Relaxed point defects in Bi2MgO4 (C2/m)

Each is one defect in a periodic cell, named by the atoms that it adds and removes. Nearby atoms may have rearranged, and its site needn't be the most stable one. Unless it was free, the lattice is the bulk crystal's, which may come from another functional.

La in place of one Mg atom (Bi16LaMg7O32, charge +1), relaxed in r2SCAN:
56
Lattice="-4.5995 6.73 -4.8739 -4.5995 -6.73 -4.8739 -8.3747 0 4.7161" pbc="T T T"
O -11.315 -0.002 -7.489
O -8.931 -1.683 -7.233
O -8.933 1.687 -7.232
Bi -9.326 0.002 -5.963
O -7.108 -3.392 -5.912
O -7.136 0.005 -5.873
O -7.109 3.395 -5.915
Bi -9.281 -3.378 -5.824
Bi -9.281 3.384 -5.822
Bi -6.326 -1.779 -4.155
Bi -6.327 1.777 -4.157
Bi -6.42 -5.065 -4.053
Bi -6.419 5.062 -4.05
O -8.512 -1.867 -4.012
O -15.057 -0.003 -3.989
Bi -12.898 -0.001 -4.003
O -8.511 1.865 -4.012
O -8.572 -5.081 -3.941
O -8.572 5.074 -3.944
O -6.476 -0.001 -2.824
O -6.72 -3.378 -2.663
O -13.267 -1.704 -2.656
O -13.27 1.703 -2.66
O -6.719 3.377 -2.661
Mg -15.283 -1.687 -2.61
Mg -15.284 1.689 -2.61
Mg -8.786 -6.729 -2.516
Mg -8.786 -3.48 -2.518
La -8.787 0.002 -2.517
Mg -8.786 3.483 -2.514
O -10.853 -3.373 -2.371
O -4.305 -1.7 -2.373
Mg -2.289 -1.691 -2.421
O -4.305 1.707 -2.376
Mg -2.29 1.689 -2.423
O -10.853 3.382 -2.369
O -11.098 0.004 -2.207
O -9.001 -5.07 -1.088
O -9.001 5.084 -1.091
Bi -11.154 -5.059 -0.982
O -9.062 -1.859 -1.019
Bi -4.675 0.004 -1.028
O -2.516 0.006 -1.043
O -9.061 1.87 -1.021
Bi -11.153 5.069 -0.98
Bi -11.246 -1.773 -0.874
Bi -11.246 1.783 -0.875
Bi -8.292 -3.381 0.791
O -10.437 0.002 0.84
Bi -8.291 3.381 0.793
O -10.465 -3.39 0.883
Bi -8.248 0 0.929
O -10.465 3.395 0.88
O -8.641 -1.684 2.2
O -8.641 1.686 2.201
O -6.257 0.005 2.457

La in place of one Mg atom (Bi16LaMg7O32, charge -1), loosely relaxed in r2SCAN:
56
Lattice="-4.5995 6.73 -4.8739 -4.5995 -6.73 -4.8739 -8.3747 0 4.7161" pbc="T T T"
O -11.33 -0.058 -7.49
Mg -6.892 -1.666 -7.282
Mg -6.954 1.684 -7.313
O -8.921 -1.697 -7.19
O -8.965 1.677 -7.224
O -7.149 3.428 -5.967
Bi -9.32 -0.013 -5.921
O -7.148 0.038 -5.886
O -7.077 -3.376 -5.843
Bi -9.284 3.377 -5.788
Bi -9.27 -3.371 -5.739
Bi -6.367 -5.118 -4.084
Bi -6.102 -1.86 -4.112
Bi -6.341 1.732 -4.074
Bi -6.434 5.029 -4.058
O -8.552 -5.111 -3.953
O -8.821 -1.969 -4.017
O -15.075 -0.043 -3.975
Bi -12.88 0.062 -3.982
O -8.539 1.842 -4.016
O -8.586 5.023 -3.95
O -6.689 -3.466 -2.725
O -6.751 3.379 -2.654
O -13.222 -1.679 -2.644
O -6.519 0.178 -2.624
O -13.363 1.684 -2.624
Mg -8.767 -3.508 -2.509
La -8.824 -0.2 -2.492
Mg -8.806 3.415 -2.518
Mg -8.788 6.705 -2.517
O -4.366 -1.676 -2.401
O -11.103 0.228 -2.432
O -4.248 1.688 -2.389
O -10.86 3.394 -2.367
O -10.858 -3.447 -2.325
O -9.012 -5.105 -1.101
O -2.518 -0.037 -1.052
O -9.005 5.035 -1.097
Bi -11.199 -5.097 -0.978
O -8.634 -1.964 -0.995
Bi -4.716 0.051 -1.041
O -9.075 1.859 -1.013
Bi -11.153 5.056 -0.972
Bi -11.523 -1.881 -0.906
Bi -11.279 1.749 -0.948
Bi -8.298 -3.37 0.724
Bi -8.315 3.377 0.74
O -10.499 -3.367 0.796
O -10.446 0.041 0.857
Bi -8.264 -0.002 0.888
O -10.451 3.432 0.923
Mg -10.695 -1.657 2.241
O -8.664 -1.689 2.155
O -8.63 1.695 2.2
Mg -10.644 1.686 2.277
O -6.247 -0.048 2.434

La in place of one Mg atom (Bi16LaMg7O32, charge +1), loosely relaxed in HSE06:
56
Lattice="-4.5995 6.73 -4.8739 -4.5995 -6.73 -4.8739 -8.3747 0 4.7161" pbc="T T T"
O -11.312 -0.002 -7.498
O -8.931 -1.68 -7.221
O -8.932 1.686 -7.222
Bi -9.309 0.004 -5.966
O -7.114 -3.386 -5.907
O -7.144 0.007 -5.872
O -7.115 3.39 -5.91
Bi -9.263 -3.375 -5.828
Bi -9.263 3.383 -5.825
Bi -6.346 1.774 -4.151
Bi -6.346 -1.778 -4.149
Bi -6.436 -5.067 -4.046
O -8.505 -1.854 -4.004
O -15.047 -0.003 -3.993
Bi -12.908 -0.002 -3.996
O -8.504 1.852 -4.005
Bi -6.436 5.062 -4.043
O -8.567 -5.079 -3.944
O -8.567 5.071 -3.946
O -6.487 0 -2.833
O -6.717 -3.38 -2.676
O -13.264 -1.703 -2.671
O -13.265 1.702 -2.675
O -6.717 3.379 -2.673
Mg -15.281 -1.687 -2.616
Mg -15.282 1.689 -2.616
Mg -8.786 -6.728 -2.516
Mg -8.786 -3.477 -2.518
La -8.788 0.002 -2.517
Mg -8.787 3.48 -2.514
O -10.856 -3.375 -2.359
O -4.308 -1.699 -2.358
Mg -2.291 -1.69 -2.415
O -4.309 1.706 -2.361
Mg -2.292 1.689 -2.416
O -10.856 3.383 -2.357
O -11.087 0.004 -2.198
O -9.005 -5.066 -1.086
O -9.006 5.082 -1.088
Bi -11.137 -5.058 -0.99
O -9.069 -1.847 -1.026
Bi -4.665 0.005 -1.035
O -2.526 0.006 -1.039
O -9.068 1.857 -1.028
Bi -11.137 5.071 -0.987
Bi -11.227 -1.771 -0.881
Bi -11.227 1.782 -0.881
Bi -8.309 -3.379 0.794
O -10.43 0 0.839
Bi -8.309 3.378 0.796
O -10.458 -3.386 0.878
Bi -8.264 -0.001 0.933
O -10.458 3.389 0.875
O -8.641 -1.682 2.189
O -8.642 1.684 2.189
O -6.26 0.005 2.466

La in place of one Mg atom (Bi16LaMg7O32, charge -1), loosely relaxed in HSE06:
56
Lattice="-4.5995 6.73 -4.8739 -4.5995 -6.73 -4.8739 -8.3747 0 4.7161" pbc="T T T"
O -11.34 -0.065 -7.506
Mg -6.901 -1.637 -7.288
Mg -6.956 1.681 -7.298
O -8.932 -1.694 -7.16
O -8.968 1.679 -7.208
O -7.146 3.449 -5.978
Bi -9.3 0.003 -5.901
O -7.161 0.04 -5.891
O -7.078 -3.358 -5.821
Bi -9.25 3.379 -5.78
Bi -9.246 -3.356 -5.722
Bi -6.397 -5.15 -4.085
Bi -6.063 -1.908 -4.124
O -8.835 -1.978 -3.999
O -15.083 -0.037 -3.986
Bi -12.888 0.073 -3.979
Bi -6.348 1.71 -4.042
O -8.521 1.832 -4.03
Bi -6.449 5.011 -4.044
O -8.551 -5.11 -3.944
O -8.579 4.995 -3.947
O -6.667 -3.465 -2.759
O -6.749 3.368 -2.661
O -13.215 -1.654 -2.637
O -6.535 0.209 -2.58
O -11.044 0.325 -2.575
O -13.37 1.67 -2.624
Mg -8.767 -3.507 -2.505
La -8.814 -0.233 -2.474
Mg -8.803 3.393 -2.519
Mg -8.793 6.69 -2.515
O -4.374 -1.665 -2.406
O -4.246 1.686 -2.379
O -10.858 3.393 -2.364
O -10.878 -3.436 -2.285
O -9.022 -5.102 -1.103
Bi -4.709 0.056 -1.058
O -9.016 5.007 -1.095
Bi -11.18 -5.114 -0.967
O -8.609 -1.99 -1.009
O -2.526 -0.036 -1.042
Bi -11.266 1.721 -1.023
O -9.077 1.858 -1.006
Bi -11.145 5.036 -0.973
Bi -11.587 -1.931 -0.897
Bi -8.323 -3.355 0.712
Bi -8.353 3.386 0.732
O -10.497 -3.343 0.777
O -10.423 0.047 0.875
Bi -8.282 0.014 0.897
O -10.455 3.459 0.937
O -8.654 -1.687 2.142
Mg -10.688 -1.637 2.249
O -8.628 1.704 2.189
Mg -10.649 1.688 2.255
O -6.248 -0.051 2.466

Sn in place of one Mg atom (Bi16Mg7O32Sn), loosely relaxed in r2SCAN:
56
Lattice="-4.5995 6.73 -4.8739 -4.5995 -6.73 -4.8739 -8.3747 0 4.7161" pbc="T T T"
O -11.29 -0.007 -7.485
Mg -13.343 -0.007 -7.388
O -8.898 -1.732 -7.209
O -8.893 1.718 -7.209
O -7.061 -3.451 -5.943
Bi -9.288 -0.007 -5.919
O -7.058 3.441 -5.933
Bi -9.238 -3.412 -5.808
O -7.111 -0.006 -5.839
Bi -9.236 3.397 -5.807
O -8.517 -2.055 -4.067
O -8.514 2.024 -4.057
Bi -6.385 -5.06 -4.024
Bi -6.386 -1.74 -4.046
O -15.032 -0.018 -3.957
Bi -12.878 -0.014 -3.982
Bi -6.376 1.72 -4.048
Bi -6.382 5.044 -4.029
O -8.537 -5.116 -3.936
O -8.534 5.093 -3.936
O -13.25 -1.763 -2.687
Sn -9.082 0.012 -2.742
O -6.784 -0.007 -2.691
O -13.25 1.738 -2.691
O -6.718 -3.402 -2.612
Mg -15.262 -1.737 -2.609
Mg -15.26 1.711 -2.608
O -6.713 3.383 -2.619
Mg -8.786 -3.452 -2.528
Mg -8.777 3.449 -2.528
O -10.853 -3.387 -2.383
O -4.291 -1.645 -2.398
O -4.291 1.626 -2.404
O -10.838 3.371 -2.379
O -11.284 -0.004 -2.081
O -8.991 -5.056 -1.095
O -9.102 -1.699 -1.114
O -9.103 1.661 -1.128
O -8.985 5.055 -1.099
Bi -11.149 -5.085 -1.037
Bi -4.649 -0.007 -0.989
O -2.476 -0.006 -1.025
Bi -11.143 5.076 -1.04
Bi -11.28 -1.791 -0.843
Bi -11.285 1.788 -0.85
Bi -8.298 -0.017 0.709
Bi -8.267 -3.377 0.767
O -10.461 -0.02 0.833
O -10.419 3.338 0.849
Bi -8.254 3.349 0.785
O -10.432 -3.376 0.852
O -8.605 -1.668 2.123
O -8.607 1.637 2.124
Mg -10.631 -1.668 2.304
Mg -10.633 1.647 2.3
O -6.192 -0.005 2.433

Sn in place of one Mg atom (Bi32Mg15O64Sn, charge +2), relaxed in r2SCAN:
112
Lattice="-3.7752 -6.73 9.59 3.7752 -6.73 -9.59 9.1989 0 9.7478" pbc="T T T"
Bi 3.65 -6.73 -5.802
O 5.836 -6.729 -5.758
O 4.4 -8.325 -3.73
O 4.4 -5.135 -3.731
O 6.235 -6.729 -2.459
Sn 4.187 -6.73 -2.358
O 2.14 -6.73 -2.257
O 2.168 -10.078 -2.195
O 2.167 -3.382 -2.196
O 3.974 -8.325 -0.985
O 3.974 -5.135 -0.985
Bi 1.807 -11.792 -0.853
O 10.456 -6.73 -0.87
Bi 1.807 -1.668 -0.853
Bi 1.781 -8.444 -0.785
Bi 8.308 -6.729 -0.775
Bi 1.781 -5.015 -0.787
Bi 4.722 -10.092 1.008
O 2.534 -10.023 0.991
O 2.538 -6.731 1.042
O 2.534 -3.438 0.991
Bi 4.721 -3.368 1.008
O 8.996 -8.406 1.086
Bi 4.724 -6.73 1.086
O 8.996 -5.055 1.086
O 4.326 -11.764 2.31
O 4.326 -1.696 2.31
Mg 2.299 -11.786 2.416
O 4.33 -8.424 2.4
O 10.843 -6.73 2.377
O 4.33 -5.037 2.4
Mg 2.299 -1.674 2.417
O 0.269 -11.766 2.474
Mg 8.787 -10.09 2.516
Mg 2.301 -8.404 2.458
Mg 8.787 -6.73 2.516
Mg 2.3 -5.056 2.457
Mg 8.787 -3.37 2.516
O 0.269 -1.693 2.474
O 6.738 -10.091 2.629
O 0.273 -8.426 2.564
O 0.273 -5.034 2.564
O 6.738 -3.37 2.629
O 6.73 -6.73 2.654
O 2.065 -10.167 3.883
Bi -0.122 -10.098 3.866
O 8.578 -8.405 3.946
O 2.074 -6.729 3.867
O 8.578 -5.054 3.946
Bi -0.122 -3.362 3.866
O 2.065 -3.292 3.883
Bi 6.429 -11.784 4.028
Bi -0.081 -6.73 3.971
Bi 6.428 -1.676 4.028
Bi 6.427 -8.421 4.068
Bi 6.427 -5.038 4.068
Bi 2.818 -11.745 5.659
Bi 2.793 -8.398 5.727
Bi 2.792 -5.062 5.727
Bi 2.818 -1.715 5.66
Bi 9.288 -10.091 5.828
O 0.619 -8.405 5.799
Bi 9.266 -6.73 5.806
O 0.619 -5.055 5.8
Bi 9.289 -3.369 5.828
O 7.132 -10.087 5.893
O 7.117 -6.73 5.901
O 7.132 -3.374 5.893
O 2.432 -10.112 7.07
O 2.442 -6.73 7.116
O 2.432 -3.348 7.07
O 8.944 -11.778 7.208
Mg 0.412 -10.013 7.232
O 8.947 -8.408 7.225
Mg 0.412 -6.73 7.232
O 8.948 -5.051 7.226
Mg 0.412 -3.447 7.232
O 8.944 -1.681 7.208
Mg 6.897 -11.777 7.295
Mg 6.901 -8.413 7.326
O -1.618 -6.73 7.347
Mg 6.901 -5.047 7.327
Mg 6.897 -1.683 7.295
O 4.851 -11.781 7.396
O 4.854 -8.411 7.413
O 4.854 -5.048 7.414
O 4.851 -1.679 7.396
O 6.666 -10.103 8.729
O 0.204 -8.405 8.664
O 6.672 -6.729 8.742
O 0.204 -5.055 8.665
O 6.666 -3.356 8.729
Bi 4.51 -10.098 8.793
Bi 4.513 -6.73 8.814
Bi 4.509 -3.361 8.794
Bi 0.905 -6.73 10.493
Bi 7.371 -11.768 10.554
Bi 7.369 -8.406 10.594
O -1.25 -6.731 10.597
Bi 7.37 -5.054 10.593
Bi 7.371 -1.691 10.553
O 5.221 -8.42 10.68
O 5.221 -5.04 10.68
O 7.06 -10.099 11.992
O 7.05 -6.73 11.991
O 7.06 -3.36 11.993
Mg 5.011 -6.73 12.106
O 2.973 -6.73 12.22
O 4.801 -8.42 13.532
O 4.802 -5.04 13.532
Bi 5.51 -6.73 15.397
O 3.351 -6.73 15.47

Sn in place of one Mg atom (Bi16Mg7O32Sn, charge +2), loosely relaxed in HSE06:
56
Lattice="-4.5995 6.73 -4.8739 -4.5995 -6.73 -4.8739 -8.3747 0 4.7161" pbc="T T T"
O -11.332 -0.002 -7.546
O -8.946 -1.686 -7.268
Mg -6.902 -1.668 -7.312
O -8.946 1.693 -7.268
Mg -6.901 1.67 -7.312
Bi -9.325 0.005 -5.959
Bi -9.322 -3.364 -5.908
O -7.159 -3.277 -5.859
O -7.16 0.006 -5.903
O -7.157 3.29 -5.859
Bi -9.32 3.373 -5.905
Bi -6.443 -5.061 -4.065
Bi -6.435 -1.711 -4.093
Bi -12.915 -0.004 -4.12
Bi -6.433 1.699 -4.094
Bi -6.443 5.052 -4.067
O -8.587 -5.072 -3.959
O -15.042 -0.004 -4.01
O -8.586 5.063 -3.959
O -8.589 -1.594 -3.881
O -8.588 1.586 -3.884
O -6.757 -3.358 -2.696
O -13.24 -1.699 -2.706
O -13.239 1.695 -2.705
O -6.754 3.353 -2.698
O -6.751 -0.002 -2.628
Mg -8.788 -3.447 -2.517
Sn -8.786 0.001 -2.515
Mg -8.785 3.448 -2.514
Mg -2.298 -1.671 -2.433
O -10.822 0.002 -2.402
Mg -2.298 1.667 -2.435
O -10.82 -3.352 -2.332
O -4.335 -1.695 -2.324
O -4.335 1.7 -2.324
O -10.817 3.358 -2.334
O -8.988 -5.062 -1.07
O -8.986 -1.585 -1.146
O -8.984 1.594 -1.149
O -8.988 5.073 -1.071
Bi -11.131 -5.051 -0.962
O -2.531 0.004 -1.019
Bi -11.132 5.061 -0.965
Bi -11.141 -1.699 -0.934
Bi -4.658 0.004 -0.91
Bi -11.139 1.711 -0.937
O -10.416 -3.289 0.828
O -10.416 3.278 0.83
Bi -8.254 -3.373 0.874
O -10.414 -0.007 0.874
Bi -8.25 -0.004 0.93
Bi -8.253 3.364 0.878
O -8.628 -1.694 2.238
O -8.629 1.687 2.239
Mg -4.187 0 2.359
O -6.242 0.003 2.516

Sn in place of one Mg atom (Bi16Mg7O32Sn), loosely relaxed in HSE06:
56
Lattice="-4.5995 6.73 -4.8739 -4.5995 -6.73 -4.8739 -8.3747 0 4.7161" pbc="T T T"
O -11.282 -0.008 -7.5
Mg -13.337 -0.007 -7.387
O -8.898 -1.718 -7.195
O -8.895 1.707 -7.198
O -7.067 -3.449 -5.942
Bi -9.277 -0.004 -5.916
O -7.064 3.44 -5.931
Bi -9.214 -3.408 -5.814
O -7.124 -0.004 -5.838
Bi -9.213 3.393 -5.813
O -8.519 -2.048 -4.069
O -8.515 2.017 -4.06
Bi -6.399 -5.053 -4.027
Bi -6.404 -1.742 -4.043
O -15.018 -0.017 -3.956
Bi -12.886 -0.013 -3.979
Bi -6.395 1.719 -4.041
Bi -6.397 5.034 -4.031
O -8.53 -5.116 -3.938
O -8.528 5.09 -3.938
O -13.246 -1.761 -2.705
Sn -9.077 0.01 -2.733
O -6.794 -0.009 -2.709
O -13.247 1.737 -2.706
O -6.72 -3.4 -2.626
Mg -15.26 -1.739 -2.61
Mg -15.259 1.715 -2.61
O -6.715 3.38 -2.63
Mg -8.789 -3.449 -2.531
Mg -8.781 3.443 -2.53
O -10.856 -3.389 -2.373
O -4.293 -1.643 -2.384
O -4.292 1.625 -2.391
O -10.842 3.372 -2.367
O -11.281 -0.005 -2.081
O -8.995 -5.052 -1.093
O -9.115 -1.682 -1.117
O -9.116 1.645 -1.131
O -8.989 5.052 -1.097
Bi -11.132 -5.08 -1.04
Bi -4.627 -0.005 -0.994
O -2.482 -0.005 -1.018
Bi -11.125 5.073 -1.042
Bi -11.271 1.785 -0.853
Bi -11.269 -1.789 -0.846
Bi -8.32 -0.018 0.718
O -10.424 -3.372 0.847
Bi -8.285 -3.374 0.779
O -10.457 -0.021 0.833
O -10.412 3.335 0.844
Bi -8.272 3.346 0.794
O -8.603 -1.667 2.117
O -8.604 1.638 2.115
Mg -10.631 -1.666 2.308
Mg -10.631 1.645 2.304
O -6.186 -0.006 2.451

Ta in place of one Bi atom (Bi15Mg8O32Ta, charge +2), loosely relaxed in r2SCAN:
56
Lattice="-4.5995 6.73 -4.8739 -4.5995 -6.73 -4.8739 -8.3747 0 4.7161" pbc="T T T"
O -11.001 0.049 -7.405
O -8.85 1.768 -7.272
Mg -13.203 0.056 -7.226
O -8.989 -1.738 -7.023
Ta -9.166 0.105 -6.32
O -7.254 0.003 -6
O -7.139 -3.434 -5.819
O -7.14 3.446 -5.829
Bi -9.266 -3.322 -5.528
O -9.684 0.63 -4.664
Bi -6.408 4.944 -4.173
Bi -6.323 -5.037 -4.129
Bi -6.428 -1.669 -4.029
O -15.021 0.021 -3.965
Bi -12.821 -0.012 -3.976
O -8.455 -5.116 -3.886
O -8.563 -1.927 -3.886
O -8.491 5.205 -3.852
Bi -5.906 1.623 -3.8
Mg -9.013 -0.12 -2.754
O -6.97 0.093 -2.82
O -6.856 3.218 -2.824
O -6.61 -3.369 -2.619
Mg -15.282 -1.736 -2.627
O -13.258 -1.73 -2.604
O -13.16 1.732 -2.639
Mg -15.162 1.777 -2.555
O -10.781 -3.377 -2.387
Mg -8.703 -3.375 -2.362
O -10.771 3.47 -2.444
O -10.977 -0.076 -2.307
O -4.387 1.637 -2.259
Mg -8.758 3.545 -2.328
O -4.393 -1.611 -2.241
O -9.021 1.671 -1.339
O -9.02 -1.66 -1.073
Bi -11.13 1.74 -1.054
Bi -11.072 -5.063 -0.982
O -8.899 -5.004 -1.04
Bi -4.753 -3.325 -1.016
Bi -11.11 5.131 -1.041
O -8.921 5.102 -1.037
Bi -11.193 -1.737 -0.935
O -2.51 0.004 -0.939
Bi -4.635 -0.006 -0.663
Bi -8.35 0.017 0.712
Bi -8.238 -3.326 0.841
O -10.408 -3.351 0.936
O -10.506 0.027 0.856
O -10.46 3.354 0.901
Bi -8.271 3.352 0.927
Mg -10.69 -1.643 2.244
O -8.633 -1.605 2.177
Mg -10.708 1.68 2.242
O -8.67 1.654 2.219
O -6.081 0.045 2.468

Ta in place of one Bi atom (Bi15Mg8O32Ta), loosely relaxed in r2SCAN:
56
Lattice="-4.5995 6.73 -4.8739 -4.5995 -6.73 -4.8739 -8.3747 0 4.7161" pbc="T T T"
Mg -6.917 -1.761 -7.279
Mg -13.236 0.039 -7.297
O -11.063 0.149 -7.251
O -8.874 1.765 -7.275
O -9.059 -1.713 -7.025
Ta -9.2 0.139 -6.279
O -7.288 -0.026 -6.131
O -7.119 -3.449 -5.867
Bi -9.329 3.437 -5.816
O -7.149 3.421 -5.845
Bi -9.219 -3.316 -5.529
O -9.554 0.76 -4.594
Bi -6.361 -5.002 -4.064
Bi -5.601 1.913 -4.085
Bi -6.365 4.876 -4.111
O -15.024 0.015 -4.049
Bi -12.838 -0.014 -4.023
O -8.582 -1.885 -3.898
O -8.572 5.108 -3.921
O -8.484 -5.072 -3.848
Bi -6.384 -1.469 -3.824
O -6.897 3.177 -2.833
O -13.262 -1.718 -2.658
Mg -8.935 -0.116 -2.699
O -6.62 -3.352 -2.593
Mg -15.206 1.741 -2.576
O -13.196 1.682 -2.648
O -10.803 -3.376 -2.394
Mg -8.712 -3.36 -2.39
Mg -2.297 1.661 -2.434
O -10.79 3.423 -2.42
Mg -8.773 3.542 -2.387
O -4.356 -1.629 -2.278
O -6.949 -0.224 -2.277
O -10.925 -0.113 -2.319
O -4.333 1.674 -2.305
O -9.009 1.686 -1.269
O -8.938 5.089 -1.071
Bi -11.11 -5.078 -1.013
O -8.942 -5.003 -1.043
O -9.071 -1.745 -1.002
O -2.525 0.035 -1.019
Bi -11.131 1.705 -1.042
Bi -11.139 5.098 -1.022
Bi -11.234 -1.747 -0.937
Bi -4.705 0.029 -0.841
Bi -8.321 -0.007 0.652
Bi -8.277 -3.345 0.817
O -10.478 0.009 0.831
O -10.441 3.359 0.867
Bi -8.271 3.354 0.856
O -10.431 -3.365 0.954
O -8.615 -1.617 2.156
O -8.637 1.654 2.153
Mg -10.664 -1.611 2.28
O -6.109 0.034 2.465

Ta in place of one Bi atom (Bi15Mg8O32Ta, charge +1, atomic moments summing to 0.6 μB), loosely relaxed in r2SCAN:
56
Lattice="-4.5995 6.73 -4.8739 -4.5995 -6.73 -4.8739 -8.3747 0 4.7161" pbc="T T T"
O -11.028 0.087 -7.328
O -8.844 1.734 -7.313
Mg -13.204 0.065 -7.224
O -8.996 -1.73 -7.026
Ta -9.173 0.125 -6.321
O -7.245 -0.009 -6.004
O -7.136 -3.45 -5.836
O -7.12 3.509 -5.818
Bi -9.255 -3.362 -5.56
O -9.656 0.661 -4.648
Bi -6.407 4.936 -4.193
Bi -6.339 -5.065 -4.093
Bi -6.436 -1.674 -4.041
O -15.016 0.008 -3.978
Bi -12.824 -0.009 -3.968
O -8.574 -1.938 -3.891
O -8.463 -5.094 -3.837
Bi -5.913 1.621 -3.837
O -8.477 5.218 -3.833
Mg -9.007 -0.118 -2.766
O -6.957 0.079 -2.816
O -6.872 3.195 -2.841
O -6.615 -3.357 -2.608
Mg -15.29 -1.735 -2.617
O -13.263 -1.732 -2.602
O -13.172 1.723 -2.627
Mg -2.33 1.657 -2.464
Mg -15.181 1.808 -2.532
O -10.789 -3.379 -2.363
Mg -8.711 -3.387 -2.375
O -10.776 3.462 -2.433
O -4.351 -1.593 -2.333
O -10.971 -0.086 -2.304
O -4.383 1.664 -2.344
Mg -8.76 3.545 -2.341
O -9.018 1.669 -1.353
O -9.017 -1.664 -1.063
Bi -11.084 -5.063 -0.955
O -8.909 -5.003 -1.017
Bi -4.851 -3.232 -0.995
Bi -11.123 1.729 -1.046
Bi -11.111 5.128 -1.029
O -8.926 5.094 -1.039
Bi -11.186 -1.735 -0.906
O -2.521 -0.015 -0.935
Bi -4.706 -0.072 -0.689
Bi -8.307 0.009 0.697
Bi -8.211 -3.328 0.833
O -10.47 0.022 0.844
O -10.392 -3.34 0.936
O -10.449 3.347 0.896
Bi -8.265 3.349 0.94
O -8.602 -1.6 2.16
O -8.662 1.651 2.225
Mg -10.667 -1.638 2.258
O -6.085 0.051 2.488

Ta in place of one Bi atom (Bi15Mg8O32Ta, charge +2), loosely relaxed in HSE06:
56
Lattice="-4.5995 6.73 -4.8739 -4.5995 -6.73 -4.8739 -8.3747 0 4.7161" pbc="T T T"
O -10.988 0.052 -7.426
O -8.851 1.768 -7.265
Mg -13.197 0.052 -7.222
O -8.995 -1.735 -7.005
Ta -9.173 0.105 -6.327
O -7.278 0.005 -6.006
O -7.143 -3.433 -5.814
O -7.153 3.457 -5.83
Bi -9.244 -3.314 -5.521
O -9.691 0.611 -4.677
Bi -6.432 4.931 -4.181
Bi -6.33 -5.038 -4.117
Bi -6.447 -1.671 -4.032
O -15.014 0.018 -3.969
Bi -12.839 -0.011 -3.969
O -8.445 -5.12 -3.885
O -8.557 -1.929 -3.882
O -8.489 5.203 -3.855
Bi -5.9 1.618 -3.785
Mg -9.015 -0.114 -2.753
O -6.968 0.091 -2.839
O -6.863 3.21 -2.846
O -13.158 1.733 -2.651
O -6.608 -3.361 -2.632
Mg -15.283 -1.734 -2.628
O -13.256 -1.73 -2.618
Mg -15.161 1.778 -2.556
O -10.783 -3.377 -2.366
Mg -8.702 -3.374 -2.354
O -10.776 3.471 -2.425
O -10.981 -0.072 -2.296
O -4.392 1.635 -2.255
Mg -8.76 3.538 -2.322
O -4.394 -1.613 -2.236
O -9.032 1.673 -1.335
O -9.025 -1.656 -1.067
Bi -11.117 1.74 -1.059
Bi -11.056 -5.062 -0.983
O -8.906 -5.005 -1.036
Bi -4.742 -3.322 -1.03
Bi -11.091 5.131 -1.042
O -8.927 5.098 -1.036
Bi -11.175 -1.732 -0.939
O -2.512 0.005 -0.938
Bi -4.614 -0.005 -0.666
Bi -8.361 0.016 0.724
Bi -8.252 -3.325 0.848
O -10.397 -3.352 0.935
O -10.493 0.028 0.855
O -10.447 3.356 0.901
Bi -8.283 3.353 0.931
Mg -10.69 -1.642 2.241
O -8.631 -1.605 2.164
Mg -10.705 1.683 2.24
O -8.664 1.658 2.204
O -6.08 0.045 2.488

Ta in place of one Bi atom (Bi15Mg8O32Ta, charge +1, atomic moments summing to 0.7 μB), loosely relaxed in HSE06:
56
Lattice="-4.5995 6.73 -4.8739 -4.5995 -6.73 -4.8739 -8.3747 0 4.7161" pbc="T T T"
O -11.015 0.108 -7.326
O -8.841 1.728 -7.321
Mg -13.197 0.065 -7.218
O -9 -1.73 -7.002
Ta -9.17 0.125 -6.324
O -7.251 -0.011 -6.005
O -7.141 -3.447 -5.835
O -7.143 3.545 -5.833
Bi -9.237 -3.359 -5.557
O -9.66 0.647 -4.65
Bi -6.435 4.916 -4.22
Bi -6.351 -5.067 -4.068
Bi -6.47 -1.671 -4.053
O -15.003 -0.004 -3.989
Bi -12.83 -0.01 -3.96
Bi -12.872 -3.376 -3.93
O -8.574 -1.946 -3.887
O -8.454 -5.089 -3.817
Bi -5.912 1.608 -3.823
O -8.469 5.232 -3.822
O -6.878 3.184 -2.878
Mg -9.008 -0.114 -2.768
O -6.952 0.074 -2.831
O -6.603 -3.35 -2.618
Mg -15.294 -1.729 -2.62
O -13.26 -1.731 -2.607
O -13.177 1.724 -2.637
Mg -2.328 1.66 -2.46
Mg -15.187 1.811 -2.528
Mg -8.709 -3.395 -2.375
O -10.777 3.458 -2.421
O -10.791 -3.382 -2.346
O -4.363 -1.582 -2.343
O -10.972 -0.081 -2.286
O -4.383 1.67 -2.337
Mg -8.756 3.539 -2.341
O -9.017 1.671 -1.35
O -9.015 -1.668 -1.055
Bi -11.062 -5.063 -0.956
O -8.912 -5.003 -1.004
Bi -4.868 -3.218 -1.025
Bi -11.101 1.73 -1.049
Bi -11.084 5.122 -1.032
O -8.923 5.086 -1.035
Bi -11.154 -1.734 -0.915
O -2.53 -0.025 -0.933
Bi -4.688 -0.083 -0.682
Bi -8.324 0.003 0.706
Bi -8.229 -3.327 0.84
O -10.466 0.027 0.841
O -10.389 -3.346 0.934
O -10.436 3.351 0.895
Mg -10.68 -1.637 2.249
O -8.61 -1.601 2.151
O -8.657 1.649 2.209
O -6.086 0.049 2.508
